Relaxed structures: Pm-3m KMgF3(110) on F-43m GaP(110)

1 cell of KMgF3(110) on 1 of GaP(110), with [001] along [1-10]; the film is strained by −2.7% and −2.7% in the plane and +2.0% along its normal. The learned potential PET-MAD placed the film on the substrate, for up to three pairs of terminations. DFT then relaxed up to 6 Å on each side of the interface, with the rest of the substrate held and the rest of the film rigid, and the same atoms of each slab alone.

The interface (21 F, 10 Ga, 7 K, 7 Mg and 10 P atoms), relaxed in r2SCAN+rVV10:
55
Lattice="3.8427 0 0 0 5.4344 0 0 0 51.84" pbc="T T F"
P 3.837 1.202 6.522
Ga 1.916 2.338 7.122
Ga 3.842 0.001 8.571
P 1.919 4.078 8.657
P 3.842 1.336 10.548
Ga 1.922 2.704 10.586
Ga 0 0 12.484
P 1.921 4.076 12.484
P 0 1.359 14.406
Ga 1.921 2.717 14.406
Ga 0 0 16.327
P 1.921 4.076 16.327
P 0 1.359 18.248
Ga 1.921 2.717 18.248
P 1.923 4.067 20.181
Ga 0.002 5.429 20.162
P 0.003 1.378 22.076
Ga 1.924 2.735 22.139
Ga 0.005 5.234 23.776
P 1.925 3.957 24.138
F 0.033 0.799 25.575
K 1.965 2.135 26.808
Mg 0.049 4.966 27.027
F 1.97 4.887 27.114
F 0.047 3.468 28.253
F 0.049 0.821 28.448
Mg 0.048 2.228 29.798
F 1.97 2.244 29.813
K 1.97 4.942 29.832
F 0.048 3.613 31.205
F 0.048 0.892 31.252
K 1.97 2.235 32.662
Mg 0.048 4.952 32.662
F 1.97 4.952 32.662
F 0.048 0.876 34.087
F 0.048 3.593 34.087
Mg 0.048 2.235 35.512
F 1.97 2.235 35.512
K 1.97 4.952 35.512
F 0.048 0.876 36.937
F 0.048 3.593 36.937
K 1.97 2.235 38.361
Mg 0.048 4.952 38.361
F 1.97 4.952 38.361
F 0.048 0.876 39.786
F 0.048 3.593 39.786
Mg 0.05 2.229 41.228
F 1.97 2.24 41.218
K 1.97 4.926 41.192
F 0.047 0.79 42.546
F 0.047 3.504 42.754
Mg 0.049 5.009 44.02
K 1.969 2.12 44.248
F 1.97 4.706 44.172
F 0.046 0.92 45.31

The strained slab of Pm-3m KMgF3(110) alone (21 F, 7 K and 7 Mg atoms), relaxed in r2SCAN+rVV10:
35
Lattice="3.8427 0 0 0 5.4344 0 0 0 33.6" pbc="T T F"
F 0.051 0.958 7.014
K 1.972 2.15 8.056
F 1.972 4.742 8.149
Mg 0.051 5.036 8.289
F 0.051 3.521 9.545
F 0.05 0.802 9.778
Mg 0.051 2.255 11.079
F 1.972 2.262 11.092
K 1.971 4.95 11.116
F 0.052 0.921 12.546
F 0.051 3.635 12.494
K 1.973 2.26 13.949
Mg 0.052 4.977 13.949
F 1.973 4.977 13.949
F 0.052 0.901 15.374
F 0.052 3.618 15.374
Mg 0.052 2.26 16.799
F 1.973 2.26 16.799
K 1.973 4.977 16.799
F 0.052 0.901 18.224
F 0.052 3.618 18.224
K 1.973 2.26 19.648
Mg 0.052 4.977 19.648
F 1.973 4.977 19.648
F 0.052 0.901 21.073
F 0.052 3.618 21.073
Mg 0.053 2.255 22.515
F 1.974 2.265 22.505
K 1.974 4.951 22.479
F 0.05 0.815 23.833
F 0.051 3.529 24.041
Mg 0.052 5.034 25.307
K 1.972 2.145 25.535
F 1.974 4.731 25.459
F 0.05 0.945 26.598
